Relaxed structures from a DFT study of these cases:
- bis(ethylcyclopentadienyl)ruthenium adsorbed on a full inhibitor layer of butyltrihydroxysilane (bound by Si(nBu)(OH)3 + H* → SiC4H11O2* + H2O; 2.8 per nm²) on amorphous SiO2 with 4.1 OH per nm²
- the reaction [C4H10O2Si]H* + Ru(EtCp)2 → [C4H10O2Si]Ru(EtCp)* + EtCpH (Ru(EtCp)2 = bis(ethylcyclopentadienyl)ruthenium) at a full inhibitor layer of butyltrihydroxysilane (bound by Si(nBu)(OH)3 + H* → SiC4H11O2* + H2O; 2.8 per nm²) on amorphous SiO2 with 4.1 OH per nm²
- the reaction O-H* + Ru(EtCp)2 → O-Ru(EtCp)* + EtCpH (Ru(EtCp)2 = bis(ethylcyclopentadienyl)ruthenium) at a full inhibitor layer of butyltrihydroxysilane (bound by Si(nBu)(OH)3 + H* → SiC4H11O2* + H2O; 2.8 per nm²) on amorphous SiO2 with 4.1 OH per nm²
- bis(ethylcyclopentadienyl)ruthenium adsorbed on a full inhibitor layer of butyltrihydroxysilane (bound by Si(nBu)(OH)3 + H* → SiC4H11O2* + H2O; 2.8 per nm²), less one molecule per cell, on amorphous SiO2 with 4.1 OH per nm²
- the reaction [C4H10O2Si]H* + Ru(EtCp)2 → [C4H10O2Si]Ru(EtCp)* + EtCpH (Ru(EtCp)2 = bis(ethylcyclopentadienyl)ruthenium) at a full inhibitor layer of butyltrihydroxysilane (bound by Si(nBu)(OH)3 + H* → SiC4H11O2* + H2O; 2.8 per nm²), less one molecule per cell, on amorphous SiO2 with 4.1 OH per nm²
- the reaction O-H* + Ru(EtCp)2 → O-Ru(EtCp)* + EtCpH (Ru(EtCp)2 = bis(ethylcyclopentadienyl)ruthenium) at a full inhibitor layer of butyltrihydroxysilane (bound by Si(nBu)(OH)3 + H* → SiC4H11O2* + H2O; 2.8 per nm²), less one molecule per cell, on amorphous SiO2 with 4.1 OH per nm²

They can include metastable forms and reference structures, such as a clean host or a free molecule. Learned potentials proposed many of the starting structures, and made any amorphous part.

A slab (C19H50O66RuSi32), relaxed in r2SCAN+rVV10 with the first 34 atoms held:
168
Lattice="12.0481 0 0 -0.1842 12.0409 0 0 0 30" pbc="T T F"
H 6.495 8.504 6
H 1.397 2.37 6.221
H 5.891 4.253 6.189
H 11.44 11.547 6.235
O 0.269 11.591 6.618
O 0.771 2.226 6.933
O 8.161 3.645 7.092
H 10.633 4.226 7.212
Si 6.606 3.958 7.436
Si 6.571 8.685 7.449
Si 0.771 0.764 7.654
O 7.192 10.182 7.744
H 2.94 4.14 7.884
Si 9.444 3.98 8.027
O 5.941 2.668 8.148
O 7.549 7.546 8.092
O 5.076 8.57 8.086
O 2.237 0.405 8.21
O 6.488 5.182 8.481
O 9.145 0.083 8.704
O 11.695 0.874 8.784
O 9.067 5.368 8.81
O 3.884 10.753 8.875
O 9.703 2.679 8.951
Si 7.654 6.183 8.968
Si 7.948 10.878 9.001
Si 3.326 0.06 9.346
Si 10.2 1.178 9.301
Si 4.285 9.267 9.312
O 8.806 9.659 9.647
O 2.968 8.441 9.835
O 6.863 11.426 10.101
O 5.329 9.28 10.562
O 2.308 11.819 10.685
Si 3.017 4.296 9.33
O 2.996 5.89 9.468
O 4.471 1.168 9.665
Si 5.368 2.519 9.672
O 4.39 3.754 9.987
O 1.817 3.567 10.146
O 7.317 6.452 10.524
Si 2.849 7.022 10.584
O 6.533 2.64 10.818
O 10.328 1.092 10.9
Si 9.2 9.477 11.214
O 1.419 6.772 11.31
O 11.73 3.275 11.53
O 10.688 9.998 11.477
O 4.142 7.03 11.574
Si 1.302 3.307 11.66
O 9.009 7.97 11.728
Si 7.098 11.485 11.705
Si 10.471 2.344 11.917
O 9.045 3.169 11.876
Si 4.971 8.397 11.919
O 7.942 0.863 12.044
Si 7.583 2.428 12.04
Si 7.668 7.087 11.965
Si 2.001 0.273 12.138
O 8.18 10.366 12.102
O 1.936 1.911 12.243
O 0.322 11.787 12.351
O 6.409 7.969 12.516
O 1.725 4.547 12.644
O 5.848 11.314 12.712
Si 1.208 6.1 12.782
Si 11.434 10.561 12.796
O 3.978 9.257 12.857
O 8.001 5.973 13.065
O 0.261 9.311 13.319
O 2.747 11.619 13.266
O 10.783 1.802 13.388
O 11.762 6.065 13.411
O 7.076 2.757 13.551
O 1.976 7.171 13.745
H 9.269 3.909 13.812
O 10.371 11.202 13.858
Si 3.36 10.274 13.958
Si 1.158 8.454 14.371
H 7.963 10.266 14.428
Si 5.947 11.268 14.367
Si 10.337 0.674 14.464
Si 8.55 5.827 14.589
O 9.177 4.321 14.68
O 8.78 0.968 14.752
H 1.336 2.649 14.794
H 5.476 4.201 14.832
O 6.23 0.727 14.928
Si 7.41 1.828 14.89
O 9.765 6.855 14.913
O 2.271 9.505 14.883
O 7.104 10.262 14.861
O 4.545 10.722 14.935
Si 11.334 6.459 14.968
O 5.029 5.01 15.098
H 5.358 8.165 15.222
O 0.119 7.804 15.42
O 0.91 2.848 15.633
O 7.404 6.092 15.661
O 11.236 0.836 15.758
H 0.094 4.469 15.796
O 11.633 5.276 16.004
H 3.919 7.486 15.955
Si 5.831 6.002 16.118
C 4.993 7.639 16.111
O 7.343 2.688 16.223
H 2.104 12.025 16.152
H 3.535 3.091 16.306
Si 0.408 1.571 16.582
H 9.718 3.79 16.612
H 0.245 10.509 16.692
H 7.839 11.68 16.928
C 1.628 0.259 16.981
H 8.431 9.221 16.951
H 4.967 9.536 17.138
H 5.08 1.064 17.226
C 3.671 2.818 17.342
H 9.668 0.04 17.377
O 9.598 3.25 17.405
C 5.23 8.497 17.365
H 10.084 9.604 17.434
C 0.689 11.075 17.52
H 2.469 5.35 17.611
H 6.296 8.505 17.621
Si 8.07 2.712 17.735
O 5.927 5.444 17.667
H 2.426 9.844 17.739
H 2.277 0.651 17.768
C 4.51 1.751 17.837
C 9.075 9.414 17.813
C 8.49 11.876 17.786
H 11.05 2.646 17.911
O 11.921 2.191 17.963
H 6.823 5.06 17.979
H 1.156 4.286 18.072
H 0.494 8.303 18.134
H -0.155 11.4 18.143
H 3.364 8.006 18.303
C 2.134 4.656 18.392
H 9.116 8.501 18.411
C 1.58 10.171 18.354
C 3.076 3.497 18.453
Ru 5.212 3.581 18.505
C 8.175 1.054 18.561
C 4.423 8.045 18.577
C 8.563 10.601 18.621
O 7.282 3.757 18.651
H 4.702 7.026 18.85
C 0.838 8.974 18.926
H 7.181 0.852 18.977
H 7.568 10.377 19.024
H 2.007 10.766 19.169
C 4.44 1.766 19.267
H 8.818 1.22 19.437
H -0.041 9.297 19.49
H 4.374 10.002 19.515
H 9.212 10.773 19.487
C 3.586 2.859 19.634
H 1.278 6.211 19.615
H 1.473 8.402 19.603
C 1.976 5.382 19.719
C 4.62 8.968 19.771
H 4.949 1.099 19.945
H 2.929 5.779 20.077
H 5.659 8.948 20.109
H 1.576 4.712 20.482
H 3.387 3.175 20.647
H 3.992 8.675 20.615
